Relaxed crystal structures

Sc6Ni15Si7 (R3m), relaxed in r2SCAN:
{"group": "R3m", "cell": {"a": 8.008, "c": 19.707}, "sites": [["Sc", "9b", 0.1489, 0.8511, 0.0683], ["Sc", "9b", 0.86, 0.14, 0.9284], ["Ni", "3a", 0, 0, 0.1668], ["Ni", "3a", 0, 0, 0.8325], ["Ni", "9b", 0.7743, 0.2257, 0.0557], ["Ni", "9b", 0.2278, 0.7722, 0.9426], ["Ni", "3a", 0, 0, 0.6156], ["Ni", "9b", 0.4963, 0.5037, 0.1272], ["Ni", "9b", 0.5077, 0.4923, 0.8696], ["Si", "3a", 0, 0, 0.4951], ["Si", "9b", 0.8346, 0.1654, 0.1648], ["Si", "9b", 0.5036, 0.4964, -0.0042]]}

Mg3Hf3Ni15Si7 (R3m), relaxed in r2SCAN:
{"group": "R3m", "cell": {"a": 7.968, "c": 19.474}, "sites": [["Mg", "9b", 0.1375, 0.8625, 0.0683], ["Hf", "9b", 0.8638, 0.1362, 0.9333], ["Ni", "3a", 0, 0, 0.1709], ["Ni", "3a", 0, 0, 0.8352], ["Ni", "9b", 0.7749, 0.2251, 0.0592], ["Ni", "9b", 0.2276, 0.7724, 0.9463], ["Ni", "3a", 0, 0, 0.6178], ["Ni", "9b", 0.4945, 0.5055, 0.1298], ["Ni", "9b", 0.5098, 0.4902, 0.8724], ["Si", "3a", 0, 0, 0.4976], ["Si", "9b", 0.8353, 0.1647, 0.1678], ["Si", "9b", 0.502, 0.498, 0.0004]]}

NiSi (P6/mmm), relaxed in r2SCAN:
{"group": "P6/mmm", "cell": {"a": 4.816, "c": 7.468}, "sites": [["Ni", "6i", 0.5, 0, 0.2518], ["Si", "2c", "1/3", "2/3", 0], ["Si", "2d", "1/3", "2/3", 0.5], ["Si", "2e", 0, 0, 0.3355]]}

NiSi (Immm), relaxed in r2SCAN:
{"group": "Immm", "cell": {"a": 4.819, "b": 8.331, "c": 7.472}, "sites": [["Ni", "4j", 0.5, 0, 0.2627], ["Ni", "8k", 0.25, 0.25, 0.25], ["Si", "4g", 0, 0.318, 0], ["Si", "4h", 0, 0.3446, 0.5], ["Si", "4i", 0, 0, 0.3384]]}

MnNi12Si12 (Pmmm), relaxed in r2SCAN:
{"group": "Pmmm", "cell": {"a": 4.832, "b": 8.365, "c": 7.476}, "sites": [["Mn", "1a", 0, 0, 0], ["Ni", "2s", 0.5, 0, 0.2621], ["Ni", "2r", 0, 0.5, 0.2416], ["Ni", "8A", 0.25, 0.2501, 0.2482], ["Si", "2m", 0, 0.3291, 0], ["Si", "2p", 0.5, 0.1823, 0.5], ["Si", "2n", 0, 0.3424, 0.5], ["Si", "2o", 0.5, 0.1586, 0], ["Si", "2q", 0, 0, 0.3409], ["Si", "2t", 0.5, 0.5, 0.1615]]}

MnNi12Ge2Si10 (Pmmm), relaxed in r2SCAN:
{"group": "Pmmm", "cell": {"a": 4.878, "b": 8.441, "c": 7.457}, "sites": [["Mn", "1a", 0, 0, 0], ["Ni", "2s", 0.5, 0, 0.2627], ["Ni", "2r", 0, 0.5, 0.2422], ["Ni", "8A", 0.2477, 0.2464, 0.249], ["Si", "2m", 0, 0.3252, 0], ["Si", "2p", 0.5, 0.1812, 0.5], ["Si", "2n", 0, 0.3414, 0.5], ["Si", "2o", 0.5, 0.156, 0], ["Si", "2q", 0, 0, 0.3408], ["Ge", "2t", 0.5, 0.5, 0.1682]]}

MgCoNi12Si11 (Pmm2), relaxed in r2SCAN:
{"group": "Pmm2", "cell": {"a": 4.812, "b": 8.388, "c": 7.505}, "sites": [["Mg", "1a", 0, 0, 0.0675], ["Ni", "1c", 0.5, 0, 0.2422], ["Ni", "1c", 0.5, 0, 0.7592], ["Co", "1b", 0, 0.5, 0.2491], ["Ni", "1b", 0, 0.5, 0.7492], ["Ni", "4i", 0.252, 0.2526, 0.249], ["Ni", "4i", 0.2508, 0.2508, 0.75], ["Si", "2g", 0, 0.3403, 0.0022], ["Si", "2h", 0.5, 0.1611, 0.4949], ["Si", "2g", 0, 0.3343, 0.4951], ["Si", "2h", 0.5, 0.1748, 0.0018], ["Ni", "1a", 0, 0, 0.4046], ["Si", "1a", 0, 0, 0.6968], ["Si", "1d", 0.5, 0.5, 0.1692], ["Si", "1d", 0.5, 0.5, 0.8382]]}

MgNi12Si12 (Pmmm), no spin, relaxed in r2SCAN:
{"group": "Pmmm", "cell": {"a": 4.836, "b": 8.369, "c": 7.532}, "sites": [["Mg", "1a", 0, 0, 0], ["Ni", "2s", 0.5, 0, 0.2553], ["Ni", "2r", 0, 0.5, 0.2452], ["Ni", "8A", 0.2486, 0.2488, 0.249], ["Si", "2m", 0, 0.3375, 0], ["Si", "2p", 0.5, 0.1795, 0.5], ["Si", "2n", 0, 0.3423, 0.5], ["Si", "2o", 0.5, 0.1717, 0], ["Si", "2q", 0, 0, 0.3466], ["Si", "2t", 0.5, 0.5, 0.1625]]}

Co5Ni7ZnSi12 (Pmm2), relaxed in r2SCAN:
{"group": "Pmm2", "cell": {"a": 4.848, "b": 8.316, "c": 7.458}, "sites": [["Zn", "1a", 0, 0, 0.0133], ["Ni", "1c", 0.5, 0, 0.2638], ["Co", "1c", 0.5, 0, 0.743], ["Ni", "1b", 0, 0.5, 0.2438], ["Ni", "1b", 0, 0.5, 0.7543], ["Co", "4i", 0.2487, 0.2466, 0.2459], ["Ni", "4i", 0.2503, 0.2527, 0.749], ["Si", "2g", 0, 0.3322, 0.0021], ["Si", "2h", 0.5, 0.1829, 0.4973], ["Si", "2g", 0, 0.3399, 0.4938], ["Si", "2h", 0.5, 0.1653, 0], ["Si", "1a", 0, 0, 0.3451], ["Si", "1a", 0, 0, 0.6648], ["Si", "1d", 0.5, 0.5, 0.1682], ["Si", "1d", 0.5, 0.5, 0.8373]]}

Sc6Ni14PtSi7 (R3m), relaxed in r2SCAN:
{"group": "R3m", "cell": {"a": 8.079, "c": 19.711}, "sites": [["Sc", "9b", 0.1521, 0.8479, 0.0675], ["Sc", "9b", 0.8596, 0.1404, 0.9287], ["Pt", "3a", 0, 0, 0.1607], ["Ni", "3a", 0, 0, 0.8319], ["Ni", "9b", 0.7729, 0.2271, 0.0547], ["Ni", "9b", 0.227, 0.773, 0.9427], ["Ni", "3a", 0, 0, 0.6145], ["Ni", "9b", 0.4967, 0.5033, 0.1268], ["Ni", "9b", 0.511, 0.489, 0.8706], ["Si", "3a", 0, 0, 0.4935], ["Si", "9b", 0.8293, 0.1707, 0.1647], ["Si", "9b", 0.5041, 0.4959, -0.0048]]}

Sc6Ni15Si7 (R-3m), relaxed in r2SCAN:
{"group": "R-3m", "cell": {"a": 8.011, "c": 39.341}, "sites": [["Sc", "18h", 0.8591, 0.1409, 0.0349], ["Sc", "18h", 0.8522, 0.1478, 0.5351], ["Ni", "6c", 0, 0, 0.0841], ["Ni", "6c", 0, 0, 0.5831], ["Ni", "18h", 0.2264, 0.7736, 0.0283], ["Ni", "18h", 0.2272, 0.7728, 0.5281], ["Ni", "6c", 0, 0, 0.3089], ["Ni", "18h", 0.5074, 0.4926, 0.0641], ["Ni", "18h", 0.5041, 0.4959, 0.5643], ["Si", "6c", 0, 0, 0.2483], ["Si", "18h", 0.1672, 0.8328, 0.0831], ["Si", "9e", 0.5, 0, 0], ["Si", "9d", 0.5, 0, 0.5]]}

Sc6Ni15Si7 (R-3m), relaxed in r2SCAN:
{"group": "R-3m", "cell": {"a": 8.046, "c": 19.714}, "sites": [["Sc", "18h", 0.1516, 0.8484, 0.0704], ["Ni", "3a", 0, 0, 0], ["Ni", "6c", 0, 0, 0.164], ["Ni", "18h", 0.7706, 0.2294, 0.0566], ["Ni", "18h", 0.4962, 0.5038, 0.13], ["Si", "3b", 0, 0, 0.5], ["Si", "9d", 0.5, 0, 0.5], ["Si", "9e", 0.5, 0, 0]]}
